Relaxed structures from a DFT study of an N dangling bond (backed by three Ga) near the interface of SiO2 on the polar faces of Al0.25Ga0.75N

They can include metastable forms and reference structures, such as a clean host or a free molecule. Learned potentials proposed many of the starting structures, and made any amorphous part.

A reaction's end (Al20Ga59H7N75O73Si33, net moment 1 μB), relaxed in r2SCAN:
267
Lattice="11.4786 0 0 -0.4415 11.4701 0 0.8757 -0.6175 24.9292" pbc="T T T"
N 2.302 8.826 0.446
N 8.5 7.157 0.494
N 4.629 11.047 0.586
N 9.416 4.138 0.698
N 6.245 4.879 0.737
N 3.292 5.708 0.737
N 0.162 6.435 0.715
N 5.427 7.915 0.687
N 10.761 9.55 0.848
N 7.791 10.306 0.842
N 1.885 0.403 0.866
N 10.379 1.115 0.931
N 7.233 1.887 0.868
N 1.04 3.381 0.855
N 4.138 2.684 0.954
Ga 10.295 7.7 1.24
Ga 4.099 9.284 1.217
Ga 3.751 0.835 1.309
Ga 8.033 5.387 1.254
Ga 1.921 7.022 1.278
Ga 7.226 8.497 1.308
Al 1.058 10.054 1.286
Ga 6.799 0.068 1.35
Ga 9.02 2.374 1.413
Ga 2.792 3.96 1.436
Ga 11.163 4.687 1.351
Al 5.026 6.156 1.378
Al 9.49 10.839 1.44
Al 0.599 1.642 1.461
Ga 5.917 3.159 1.492
N 8.042 5.437 3.246
N 10.281 7.711 3.219
N 4.114 9.215 3.222
N 1.109 9.974 3.203
N 6.783 0.076 3.302
N 3.734 0.843 3.285
N 0.634 1.634 3.325
N 11.179 4.68 3.294
N 5.015 6.207 3.281
N 1.979 7.005 3.264
N 7.167 8.473 3.259
N 9.452 10.784 3.313
N 8.983 2.393 3.356
N 5.918 3.195 3.409
N 2.815 3.986 3.368
Ga 1.958 0.319 3.88
Ga 10.333 1.112 3.936
Ga 4.132 2.643 3.947
Ga 9.399 4.199 3.929
Al 6.327 4.964 3.923
Al 3.27 5.739 3.912
Ga 0.171 6.473 3.882
Ga 8.521 7.21 3.896
Al 5.432 7.977 3.868
Al 2.39 8.752 3.887
Ga 10.79 9.492 3.868
Ga 7.669 10.262 3.919
Ga 4.581 11.01 3.918
Ga 7.216 1.862 3.969
Ga 1.039 3.424 3.954
N 1.948 0.332 5.827
N 6.334 4.964 5.82
N 3.242 5.748 5.816
N 5.424 8.018 5.782
N 2.414 8.731 5.815
N 10.785 9.504 5.817
N 10.329 1.103 5.87
N 7.2 1.829 5.906
N 4.124 2.64 5.888
N 1.004 3.435 5.885
N 9.451 4.206 5.877
N 0.195 6.443 5.856
N 8.533 7.237 5.852
N 7.632 10.3 5.878
N 4.608 10.999 5.887
Al 1.937 6.975 6.426
Al 6.775 0.078 6.487
Ga 3.71 0.832 6.482
Ga 0.626 1.613 6.478
Ga 8.99 2.389 6.46
Ga 5.907 3.178 6.492
Ga 2.791 3.95 6.459
Al 11.192 4.688 6.459
Ga 8.089 5.454 6.521
Ga 5.02 6.239 6.506
Ga 10.313 7.735 6.464
Ga 7.185 8.497 6.5
Al 4.151 9.246 6.455
Ga 1.067 10.023 6.46
Ga 9.441 10.771 6.453
N 11.195 4.66 8.344
N 1.94 6.953 8.329
N 6.772 0.098 8.385
N 3.684 0.877 8.439
N 0.662 1.569 8.422
N 8.988 2.376 8.381
N 5.877 3.219 8.448
N 2.822 3.911 8.396
N 10.289 7.763 8.412
N 4.19 9.223 8.371
N 1.079 10.086 8.428
N 9.451 10.759 8.391
N 8.047 5.436 8.475
N 5.072 6.238 8.504
N 7.145 8.472 8.468
Al 4.128 2.668 8.947
Ga 0.13 6.456 8.948
Ga 2.392 8.751 8.925
Ga 10.321 1.094 8.979
Ga 7.219 1.9 9.029
Ga 1.043 3.383 9.042
Ga 9.428 4.157 9.025
Ga 3.285 5.676 9.037
Ga 7.67 10.273 9.008
Ga 4.572 11.034 9.033
Al 1.969 0.361 9.054
Al 6.332 4.942 9.139
Ga 8.527 7.232 9.11
Ga 10.79 9.529 9.081
Al 5.434 8 9.156
N 4.098 2.719 10.784
N 10.313 1.111 10.885
N 9.445 4.095 10.937
N 0.166 6.481 10.873
N 2.373 8.678 10.863
N 7.706 10.281 10.927
N 2.003 0.381 11.005
N 7.267 1.906 10.981
N 1.005 3.3 10.988
N 3.215 5.713 11.025
N 4.545 11.015 11.024
N 6.328 4.923 11.102
N 8.549 7.235 11.052
N 10.84 9.57 11.082
Al 1.887 6.945 11.196
N 5.355 8.07 11.152
Ga 6.806 0.104 11.529
Ga 3.816 0.993 11.514
Ga 11.211 4.664 11.526
Ga 9.446 10.823 11.541
Al 0.563 1.532 11.568
Al 9.032 2.36 11.564
Ga 5.832 3.073 11.584
Ga 1.191 10.044 11.583
Ga 2.76 3.882 11.661
Ga 8.173 5.399 11.667
Ga 10.343 7.732 11.749
Ga 7.231 8.531 11.693
Al 3.956 9.328 11.665
Ga 4.987 6.206 11.805
O 5.082 1.964 13.037
O 2.686 9.747 13.115
O 11.726 0.947 13.187
H 2.811 3.773 13.18
O 6.958 -0.074 13.3
O 9.32 2.121 13.257
O 11.404 5.127 13.267
H 10.55 7.846 13.263
O 8.707 5.248 13.384
O 7.539 8.903 13.463
O 4.999 6.023 13.633
O 9.102 11.025 13.748
Si 10.308 1.071 13.967
Si 7.516 10.398 14.048
Si 10.098 5.226 14.193
Si 5.218 2.261 14.648
O 3.281 7.688 14.612
Si 3.018 9.272 14.685
O 6.396 3.403 14.768
O 4.411 10.032 14.914
Si 4.149 6.35 14.963
O 3.745 2.707 15.15
O 10.164 3.99 15.228
O 3.006 5.223 15.25
O 10.113 6.541 15.179
O 10.637 1.447 15.503
O 5.625 1.007 15.571
O 6.937 10.465 15.571
O 1.165 3.226 15.685
Si 2.7 3.738 15.825
O 1.905 9.539 15.829
O 7.765 5.582 15.894
Si 5.39 10.905 15.861
Si 11.078 2.943 16.016
Si 7.132 4.067 16.063
O 5.051 6.585 16.332
Si 8.962 6.659 16.289
O 8.652 8.258 16.523
O 8.142 3 16.742
O 10.936 9.65 16.653
O 5.929 4.267 17.138
Si 0.983 9.384 17.171
O 2.983 3.769 17.395
Si 9.487 9.385 17.355
O 4.899 10.551 17.352
O 10.632 3.053 17.583
O 8.627 10.738 17.634
Si 5.593 5.764 17.66
O 9.477 6.169 17.747
O 1.083 7.921 17.912
Si 9.075 2.958 18.079
O 1.453 10.523 18.248
O 6.924 6.276 18.488
Si 3.138 4.6 18.75
O 4.391 5.634 18.723
O 8.886 1.582 18.883
Si 8.434 5.775 18.925
O 9.888 8.9 18.854
Si 4.94 10.999 18.906
Si 8.483 0.029 18.965
O 1.831 5.527 18.975
O 4.494 0.878 19.106
O 8.581 4.16 19.069
O 6.909 -0.081 19.172
Si 1.388 7.053 19.277
Si 1.7 -0.382 19.772
O 3.41 3.425 19.814
O 4.46 9.714 19.792
O 2.114 1.169 19.973
O 2.611 7.802 20.019
Si 3.6 1.844 20.076
Si 9.966 9.83 20.192
O 11.204 10.859 20.189
O 8.906 6.489 20.291
O 11.58 6.876 20.268
O 8.67 10.774 20.275
Si 3.281 9.094 20.724
O 2.162 10.258 20.824
Si 10.194 7.113 21.06
O 10.055 8.706 21.33
H 7.217 3.756 21.442
O 4.37 1.88 21.492
O 5.788 -0.285 22.086
O 3.653 8.639 22.246
Si 5.264 1.139 22.592
O 10.117 6.439 22.564
O 1.55 7.311 23.246
O 6.159 8.615 23.157
O 5.319 4.114 23.284
O 11.503 4.256 23.293
O 6.478 1.902 23.365
O 10.203 1.903 23.388
O 8.813 4.12 23.417
O 2.75 4.699 23.353
O 7.406 6.23 23.393
O 1.553 0.87 23.498
O 4.701 6.573 23.535
Ga 6.029 10.353 23.526
O 8.747 8.301 23.574
Si 2.701 8.373 23.552
O 10.35 10.331 23.614
O 7.775 10.882 23.56
O 4.137 0.652 23.733
Ga 7.033 3.703 23.688
Ga 1.191 5.571 23.689
Si 8.967 6.712 23.68
O 2.014 9.858 23.667
Si 10.233 3.445 23.814
Si 6.161 7.215 23.839
Ga 11.287 0.575 23.881
Si 4.2 5.055 23.868
Si 2.726 -0.061 24.034
Si 8.878 9.832 23.997
H 8.073 1.244 24.771
H 1.944 2.757 24.758
H 11.58 9.024 24.756
H 5.096 2.119 24.869

A reaction's end (Al20Ga59H7N75O73Si33, net moment 1 μB), relaxed in HSE06:
267
Lattice="11.4786 0 0 -0.4415 11.4701 0 0.8757 -0.6175 24.9292" pbc="T T T"
N 8.5 7.164 0.498
N 2.306 8.823 0.463
N 4.621 11.045 0.604
N 9.412 4.147 0.695
N 3.298 5.707 0.743
N 0.168 6.434 0.723
N 5.429 7.919 0.704
N 6.245 4.879 0.756
N 1.887 0.396 0.887
N 10.382 1.117 0.943
N 1.036 3.379 0.866
N 10.763 9.549 0.862
N 7.8 10.294 0.874
N 4.128 2.68 0.965
N 7.231 1.888 1.084
Ga 10.298 7.699 1.245
Ga 4.097 9.283 1.23
Ga 6.795 0.044 1.336
Ga 3.751 0.833 1.327
Ga 8.033 5.393 1.258
Ga 1.926 7.022 1.284
Ga 7.228 8.489 1.323
Al 1.06 10.048 1.295
Ga 9.049 2.39 1.417
Ga 2.787 3.962 1.44
Ga 11.162 4.689 1.353
Al 5.026 6.162 1.388
Al 0.602 1.639 1.471
Ga 5.884 3.18 1.524
Al 9.497 10.84 1.455
N 8.041 5.438 3.249
N 10.28 7.708 3.224
N 4.112 9.214 3.232
N 1.11 9.969 3.213
N 6.779 0.069 3.308
N 3.733 0.844 3.299
N 0.635 1.632 3.333
N 11.176 4.681 3.297
N 5.013 6.209 3.288
N 1.978 7.003 3.269
N 7.166 8.469 3.27
N 9.454 10.783 3.325
N 8.989 2.397 3.368
N 5.905 3.202 3.438
N 2.811 3.988 3.373
Ga 1.958 0.315 3.885
Ga 10.335 1.11 3.94
Ga 9.398 4.204 3.935
Al 6.326 4.971 3.934
Al 3.268 5.739 3.918
Ga 0.171 6.472 3.884
Ga 8.52 7.21 3.903
Al 5.429 7.978 3.874
Al 2.391 8.747 3.893
Ga 10.791 9.487 3.871
Ga 7.667 10.261 3.921
Ga 4.58 11.008 3.925
Ga 7.214 1.86 3.963
Ga 4.121 2.643 3.961
Ga 1.035 3.426 3.955
N 1.946 0.328 5.83
N 6.333 4.965 5.827
N 3.241 5.745 5.82
N 5.422 8.015 5.785
N 2.412 8.728 5.819
N 10.783 9.5 5.818
N 10.327 1.101 5.872
N 7.198 1.828 5.903
N 4.119 2.638 5.897
N 1.002 3.433 5.884
N 9.448 4.206 5.88
N 0.193 6.441 5.857
N 8.53 7.236 5.855
N 7.631 10.297 5.878
N 4.605 10.997 5.89
Al 1.936 6.971 6.427
Ga 9.438 10.769 6.45
Al 6.773 0.076 6.484
Ga 3.706 0.829 6.483
Ga 0.624 1.611 6.474
Ga 8.987 2.386 6.457
Ga 5.905 3.176 6.489
Ga 2.787 3.949 6.461
Al 11.191 4.686 6.458
Ga 8.087 5.454 6.523
Ga 5.018 6.238 6.507
Ga 10.31 7.732 6.463
Ga 7.182 8.496 6.5
Al 4.151 9.243 6.454
Ga 1.063 10.02 6.457
N 11.192 4.655 8.341
N 1.939 6.949 8.33
N 6.769 0.096 8.38
N 3.681 0.872 8.438
N 0.658 1.566 8.417
N 8.985 2.373 8.375
N 5.874 3.216 8.444
N 2.819 3.908 8.395
N 10.284 7.759 8.408
N 4.187 9.219 8.367
N 1.074 10.081 8.422
N 9.446 10.755 8.385
N 8.044 5.432 8.473
N 5.07 6.235 8.5
N 7.142 8.47 8.464
Al 4.126 2.665 8.94
Ga 0.126 6.451 8.937
Ga 2.391 8.749 8.915
Al 1.963 0.356 9.041
Ga 10.316 1.09 8.968
Ga 7.216 1.898 9.021
Ga 1.041 3.379 9.035
Ga 9.424 4.153 9.017
Ga 3.286 5.672 9.033
Ga 7.666 10.271 9
Ga 4.571 11.028 9.023
Al 6.329 4.94 9.138
Ga 8.521 7.228 9.106
Ga 10.784 9.525 9.072
Al 5.432 7.996 9.153
N 4.096 2.712 10.779
N 10.307 1.104 10.87
N 9.443 4.093 10.927
N 0.164 6.476 10.859
N 2.367 8.677 10.851
N 7.702 10.28 10.917
N 1.998 0.372 10.991
N 7.264 1.902 10.969
N 1.001 3.296 10.979
N 3.212 5.711 11.017
N 8.543 7.23 11.046
N 4.54 11.009 11.012
N 6.324 4.919 11.099
N 5.352 8.067 11.143
N 10.833 9.567 11.07
Al 1.884 6.941 11.169
Ga 6.802 0.101 11.517
Ga 3.806 0.982 11.476
Al 0.555 1.526 11.546
Al 9.032 2.356 11.545
Ga 11.207 4.66 11.517
Ga 9.44 10.82 11.534
Ga 5.832 3.069 11.578
Ga 2.757 3.878 11.649
Ga 1.18 10.036 11.553
Ga 8.172 5.394 11.664
Ga 10.34 7.726 11.734
Ga 7.227 8.53 11.682
Al 3.95 9.32 11.658
Ga 4.983 6.205 11.799
O 5.102 1.995 13.038
O 2.714 9.704 13.113
O 11.723 0.927 13.158
O 9.33 2.122 13.235
H 2.811 3.766 13.172
O 6.946 -0.084 13.286
O 11.4 5.138 13.25
H 10.553 7.841 13.252
O 8.715 5.243 13.377
O 7.537 8.908 13.448
O 4.994 6.044 13.626
O 9.092 11.03 13.718
Si 10.312 1.068 13.94
Si 7.509 10.399 14.032
Si 10.103 5.228 14.185
Si 5.235 2.271 14.647
O 3.304 7.688 14.673
Si 3.027 9.265 14.695
O 6.408 3.412 14.786
O 4.399 10.052 14.941
Si 4.165 6.343 14.974
O 3.763 2.706 15.158
O 10.196 3.992 15.217
O 3.024 5.213 15.243
O 10.112 6.54 15.17
O 10.654 1.445 15.47
O 5.644 1.015 15.563
O 6.939 10.468 15.555
O 1.188 3.212 15.674
Si 2.715 3.735 15.824
O 1.892 9.534 15.817
O 7.781 5.572 15.904
Si 5.399 10.918 15.865
Si 11.102 2.933 15.994
Si 7.154 4.058 16.079
O 5.078 6.546 16.339
Si 8.971 6.656 16.289
O 8.657 8.252 16.523
O 8.176 2.994 16.736
O 10.935 9.639 16.66
O 5.966 4.245 17.168
Si 0.984 9.379 17.166
O 2.985 3.781 17.395
Si 9.487 9.376 17.36
O 4.931 10.578 17.365
O 10.665 3.026 17.562
O 8.625 10.725 17.64
Si 5.62 5.74 17.674
O 9.496 6.177 17.742
O 1.096 7.926 17.923
Si 9.113 2.946 18.066
O 1.454 10.525 18.233
O 6.949 6.256 18.497
O 4.413 5.618 18.731
Si 3.151 4.598 18.754
Si 5.403 -0.461 18.921
O 8.909 1.576 18.873
Si 8.464 5.765 18.92
O 9.887 8.897 18.857
Si 8.497 0.028 18.969
O 1.852 5.534 18.987
O 4.515 0.883 19.132
O 8.643 4.154 19.05
O 6.927 -0.074 19.196
Si 1.404 7.057 19.285
Si 1.706 -0.386 19.755
O 3.414 3.418 19.813
O 4.474 9.722 19.8
O 2.117 1.164 19.953
O 2.629 7.805 20.021
Si 3.598 1.84 20.084
Si 9.975 9.827 20.189
O 11.215 10.849 20.178
O 8.934 6.477 20.285
O 11.6 6.882 20.282
O 8.688 10.779 20.277
H 6.92 3.653 20.688
Si 3.29 9.1 20.724
O 2.167 10.258 20.805
H 6.258 3.862 20.963
Si 10.205 7.114 21.061
O 10.062 8.706 21.326
O 4.324 1.869 21.522
O 5.809 -0.258 22.101
O 3.65 8.656 22.251
Si 5.243 1.144 22.61
O 10.104 6.457 22.57
O 6.154 8.636 23.191
O 5.371 4.196 23.265
O 11.483 4.285 23.3
O 1.579 7.295 23.26
O 6.414 1.924 23.409
O 10.234 1.916 23.388
O 8.788 4.09 23.403
O 2.773 4.691 23.369
O 7.408 6.256 23.41
O 1.559 0.857 23.529
Ga 6.032 10.378 23.545
O 4.686 6.609 23.565
O 8.74 8.327 23.583
Si 2.717 8.364 23.565
O 10.343 10.337 23.647
O 8.21 -0.557 23.663
Ga 7.033 3.675 23.731
Ga 1.21 5.56 23.697
Si 8.963 6.742 23.686
O 2.015 9.842 23.696
O 4.137 0.619 23.751
Si 10.22 3.455 23.806
Ga 11.289 0.579 23.89
Si 4.219 5.073 23.873
Si 6.161 7.23 23.857
Si 8.875 9.846 24.037
Si 2.725 -0.079 24.058
H 1.941 2.741 24.772
H 11.584 9.033 24.772
H 5.113 2.098 24.882

A reaction's end (Al20Ga59H7N75O73Si33, net moment 1 μB), relaxed in HSE06:
267
Lattice="11.4786 0 0 -0.4415 11.4701 0 0.8757 -0.6175 24.9292" pbc="T T T"
N 8.501 7.165 0.499
N 2.307 8.827 0.46
N 4.63 11.051 0.604
N 9.413 4.145 0.704
N 3.297 5.707 0.742
N 0.167 6.435 0.725
N 5.429 7.92 0.703
N 6.245 4.881 0.754
N 1.889 0.403 0.883
N 10.377 1.122 0.946
N 7.231 1.892 0.884
N 1.041 3.382 0.867
N 10.763 9.552 0.859
N 7.79 10.308 0.861
N 4.139 2.683 0.968
Ga 10.299 7.702 1.246
Ga 4.101 9.288 1.228
Ga 3.752 0.836 1.326
Ga 8.033 5.395 1.259
Ga 1.926 7.024 1.284
Ga 7.226 8.498 1.317
Al 1.06 10.053 1.293
Ga 6.8 0.072 1.363
Ga 9.018 2.381 1.421
Ga 2.794 3.961 1.441
Ga 11.163 4.688 1.356
Al 5.026 6.159 1.387
Al 9.493 10.843 1.448
Al 0.598 1.643 1.471
Ga 5.915 3.161 1.509
N 8.042 5.44 3.249
N 10.28 7.711 3.223
N 4.114 9.217 3.229
N 1.11 9.973 3.211
N 6.781 0.078 3.312
N 3.735 0.845 3.297
N 0.634 1.635 3.333
N 11.177 4.682 3.299
N 5.013 6.209 3.288
N 1.978 7.005 3.268
N 7.166 8.474 3.265
N 9.451 10.785 3.32
N 8.981 2.396 3.362
N 5.917 3.196 3.422
N 2.815 3.989 3.373
Ga 1.958 0.318 3.883
Ga 10.331 1.114 3.935
Ga 9.398 4.202 3.932
Al 6.327 4.967 3.927
Al 3.269 5.741 3.917
Ga 0.171 6.474 3.883
Ga 8.519 7.212 3.9
Al 5.43 7.979 3.871
Al 2.392 8.75 3.891
Ga 10.79 9.491 3.868
Ga 7.667 10.264 3.921
Ga 4.581 11.01 3.925
Ga 7.216 1.864 3.975
Ga 4.13 2.646 3.954
Ga 1.037 3.428 3.954
N 1.946 0.331 5.828
N 6.333 4.965 5.822
N 3.24 5.748 5.819
N 5.423 8.017 5.782
N 2.412 8.731 5.817
N 10.782 9.504 5.815
N 10.326 1.103 5.869
N 7.198 1.83 5.909
N 4.121 2.641 5.892
N 1.002 3.435 5.884
N 9.448 4.207 5.878
N 0.193 6.444 5.857
N 8.53 7.238 5.852
N 7.63 10.3 5.878
N 4.605 10.999 5.89
Al 1.935 6.974 6.425
Ga 9.438 10.772 6.448
Al 6.773 0.078 6.485
Ga 3.706 0.832 6.481
Ga 0.624 1.613 6.472
Ga 8.989 2.389 6.458
Ga 5.904 3.179 6.49
Ga 2.788 3.95 6.458
Al 11.19 4.688 6.455
Ga 8.086 5.456 6.519
Ga 5.019 6.239 6.503
Ga 10.31 7.735 6.461
Ga 7.182 8.498 6.498
Al 4.151 9.245 6.452
Ga 1.063 10.023 6.455
N 11.191 4.658 8.339
N 1.938 6.952 8.328
N 6.768 0.098 8.381
N 3.68 0.875 8.435
N 0.657 1.568 8.415
N 8.985 2.375 8.376
N 5.873 3.219 8.444
N 2.818 3.91 8.392
N 10.284 7.761 8.407
N 4.187 9.222 8.366
N 1.074 10.084 8.42
N 9.446 10.757 8.384
N 8.043 5.435 8.471
N 5.069 6.237 8.497
N 7.141 8.472 8.462
Al 4.125 2.668 8.939
Ga 0.125 6.453 8.935
Ga 2.391 8.752 8.912
Al 1.962 0.359 9.041
Ga 10.316 1.092 8.968
Ga 7.216 1.9 9.02
Ga 1.04 3.381 9.033
Ga 9.423 4.156 9.016
Ga 3.286 5.674 9.029
Ga 7.666 10.273 8.999
Ga 4.57 11.031 9.022
Al 6.328 4.942 9.136
Ga 8.521 7.23 9.104
Ga 10.784 9.527 9.071
Al 5.431 7.998 9.15
N 4.094 2.715 10.777
N 2.366 8.679 10.849
N 10.307 1.107 10.87
N 9.441 4.096 10.926
N 0.162 6.478 10.858
N 7.701 10.282 10.916
N 1.996 0.376 10.992
N 7.262 1.905 10.969
N 0.999 3.299 10.978
N 3.211 5.713 11.013
N 8.542 7.233 11.043
N 4.538 11.011 11.011
N 6.322 4.922 11.098
N 5.351 8.069 11.141
N 10.832 9.569 11.07
Al 1.883 6.943 11.165
Ga 6.801 0.103 11.515
Ga 3.805 0.985 11.478
Al 0.554 1.529 11.547
Al 9.03 2.359 11.545
Ga 11.205 4.663 11.517
Ga 9.44 10.823 11.534
Ga 5.829 3.071 11.576
Ga 2.755 3.882 11.646
Ga 1.18 10.039 11.554
Ga 8.169 5.397 11.661
Ga 10.339 7.728 11.733
Ga 7.226 8.533 11.68
Al 3.949 9.323 11.656
Ga 4.98 6.208 11.797
O 5.093 1.993 13.036
O 2.708 9.708 13.111
O 11.721 0.935 13.161
O 9.326 2.126 13.235
H 2.809 3.771 13.169
O 6.943 -0.081 13.284
O 11.392 5.137 13.251
H 10.55 7.843 13.251
O 8.706 5.245 13.376
O 7.536 8.911 13.446
O 4.985 6.049 13.625
O 9.09 11.034 13.717
Si 10.308 1.073 13.94
Si 7.507 10.403 14.03
Si 10.094 5.229 14.185
Si 5.222 2.269 14.645
O 3.288 7.688 14.67
Si 3.02 9.267 14.693
O 6.392 3.412 14.786
O 4.397 10.045 14.938
Si 4.154 6.345 14.971
O 3.749 2.702 15.153
O 10.183 3.994 15.218
O 3.015 5.212 15.238
O 10.102 6.54 15.171
O 10.645 1.448 15.473
O 5.632 1.012 15.559
O 6.936 10.471 15.553
O 1.175 3.217 15.68
Si 2.705 3.735 15.822
O 1.888 9.54 15.817
O 7.768 5.574 15.902
Si 5.394 10.915 15.861
Si 11.088 2.937 15.999
Si 7.14 4.061 16.077
O 5.065 6.55 16.337
Si 8.961 6.655 16.289
O 8.652 8.25 16.528
O 8.16 2.996 16.736
O 10.93 9.642 16.659
O 5.954 4.25 17.168
Si 0.979 9.382 17.166
O 2.981 3.782 17.391
Si 9.482 9.377 17.36
O 4.93 10.572 17.361
O 10.646 3.033 17.566
O 8.618 10.725 17.64
Si 5.606 5.746 17.672
O 9.482 6.168 17.743
O 1.091 7.927 17.92
Si 9.093 2.949 18.068
O 1.448 10.527 18.235
O 6.935 6.263 18.498
O 4.402 5.621 18.731
Si 3.142 4.598 18.751
Si 5.397 -0.467 18.916
O 8.895 1.576 18.872
Si 8.448 5.765 18.921
O 9.885 8.899 18.857
Si 8.49 0.027 18.969
O 1.841 5.531 18.982
O 4.509 0.879 19.121
O 8.61 4.153 19.056
O 6.92 -0.08 19.198
Si 1.396 7.056 19.281
Si 1.704 -0.388 19.76
O 3.407 3.416 19.807
O 4.468 9.718 19.796
O 2.122 1.16 19.967
O 2.624 7.799 20.017
Si 3.602 1.84 20.08
Si 9.972 9.829 20.19
O 11.212 10.85 20.184
O 8.924 6.478 20.284
O 11.591 6.883 20.276
O 8.685 10.781 20.276
Si 3.286 9.092 20.721
O 2.163 10.249 20.806
Si 10.198 7.114 21.058
H 7.087 3.656 21.184
O 10.054 8.705 21.326
O 4.357 1.88 21.503
O 5.795 -0.264 22.112
O 3.648 8.645 22.247
Si 5.253 1.152 22.608
O 10.103 6.452 22.566
O 6.153 8.626 23.184
O 5.349 4.173 23.266
O 11.49 4.279 23.306
O 1.569 7.307 23.266
O 6.446 1.927 23.389
O 10.218 1.915 23.398
O 8.799 4.108 23.418
O 2.764 4.699 23.366
O 7.406 6.246 23.41
O 1.555 0.864 23.527
Ga 6.031 10.364 23.545
O 8.216 -0.578 23.593
O 4.69 6.599 23.561
O 8.741 8.317 23.585
Si 2.714 8.371 23.564
O 10.346 10.337 23.648
O 4.133 0.655 23.747
Ga 7.03 3.709 23.72
Ga 1.205 5.567 23.7
Si 8.964 6.73 23.687
O 2.029 9.856 23.689
Si 10.226 3.457 23.819
Ga 11.287 0.582 23.895
Si 4.212 5.07 23.873
Si 6.16 7.224 23.857
Si 8.875 9.84 24.022
Si 2.729 -0.063 24.055
H 8.07 1.245 24.79
H 1.944 2.747 24.773
H 11.584 9.034 24.769
H 5.108 2.105 24.884
